Relaxed structures: F-43m InP(110) on F-43m TiPtSn(110)

1 cell of InP(110) on 1 of TiPtSn(110), with [1-10] along [1-10]; the film is strained by +5.0% and +5.0% in the plane and −2.9% along its normal. The learned potential PET-MAD placed the film on the substrate, for up to three pairs of terminations. DFT then relaxed up to 6 Å on each side of the interface, with the rest of the substrate held and the rest of the film rigid, and the same atoms of each slab alone.

The interface (11 In, 11 P, 11 Pt, 11 Sn and 11 Ti atoms), relaxed in r2SCAN+rVV10:
55
Lattice="4.3688 0 0 0 6.1785 0 0 0 57.6" pbc="T T F"
Sn 0.004 2.91 6.564
Pt 2.188 4.555 6.922
Ti 0.003 6.031 6.92
Ti 2.186 3.078 8.918
Sn 2.184 0.023 8.995
Pt 4.367 1.533 8.96
Sn 0 3.086 11.131
Pt 2.183 4.632 11.138
Ti 0.001 6.177 11.152
Sn 2.184 0 13.312
Pt 0 1.545 13.312
Ti 2.184 3.089 13.312
Ti 0 0 15.497
Sn 0 3.089 15.497
Pt 2.184 4.634 15.497
Sn 2.184 0 17.681
Pt 0 1.545 17.681
Ti 2.184 3.089 17.681
Ti 0 0 19.865
Sn 0 3.089 19.865
Pt 2.184 4.634 19.865
Sn 2.184 0 22.05
Pt 0 1.545 22.05
Ti 2.184 3.089 22.05
Sn 4.367 3.083 24.24
Pt 2.183 4.625 24.214
Ti 4.367 6.175 24.223
Sn 2.181 0.03 26.349
Pt 4.366 1.549 26.447
Ti 2.181 3.072 26.425
Pt 2.18 4.67 28.455
Sn 4.365 3.132 28.633
Ti 4.364 6.136 28.559
P 4.362 1.39 30.674
In 2.178 6.01 30.728
In 4.356 3.011 32.731
P 2.172 4.46 32.77
P 4.353 1.369 34.732
In 2.169 6.071 34.77
In 4.351 2.969 36.779
P 2.167 4.452 36.779
P 4.351 1.363 38.798
In 2.166 6.058 38.798
In 4.351 2.969 40.818
P 2.167 4.452 40.818
P 4.351 1.363 42.837
In 2.166 6.058 42.837
In 4.351 2.969 44.857
P 2.167 4.452 44.857
In 2.172 6.076 46.842
P 4.358 1.394 46.896
P 2.18 4.452 48.9
In 4.365 2.996 48.961
In 2.177 0.303 50.433
P 4.365 1.493 51.057

The strained slab of F-43m InP(110) alone (11 In and 11 P atoms), relaxed in r2SCAN+rVV10:
22
Lattice="4.3688 0 0 0 6.1785 0 0 0 33.6" pbc="T T F"
P 4.341 1.472 6.547
In 2.157 0.287 7.18
In 4.34 2.963 8.643
P 2.155 4.426 8.713
P 4.337 1.366 10.722
In 2.152 6.049 10.763
In 4.333 2.945 12.76
P 2.15 4.429 12.761
P 4.334 1.34 14.78
In 2.149 6.035 14.78
In 4.333 2.945 16.8
P 2.15 4.429 16.8
P 4.334 1.34 18.819
In 2.149 6.035 18.819
In 4.333 2.945 20.839
P 2.15 4.429 20.839
In 2.155 6.053 22.824
P 4.341 1.371 22.878
In 4.348 2.973 24.943
P 2.162 4.429 24.882
In 2.16 0.28 26.415
P 4.348 1.47 27.039
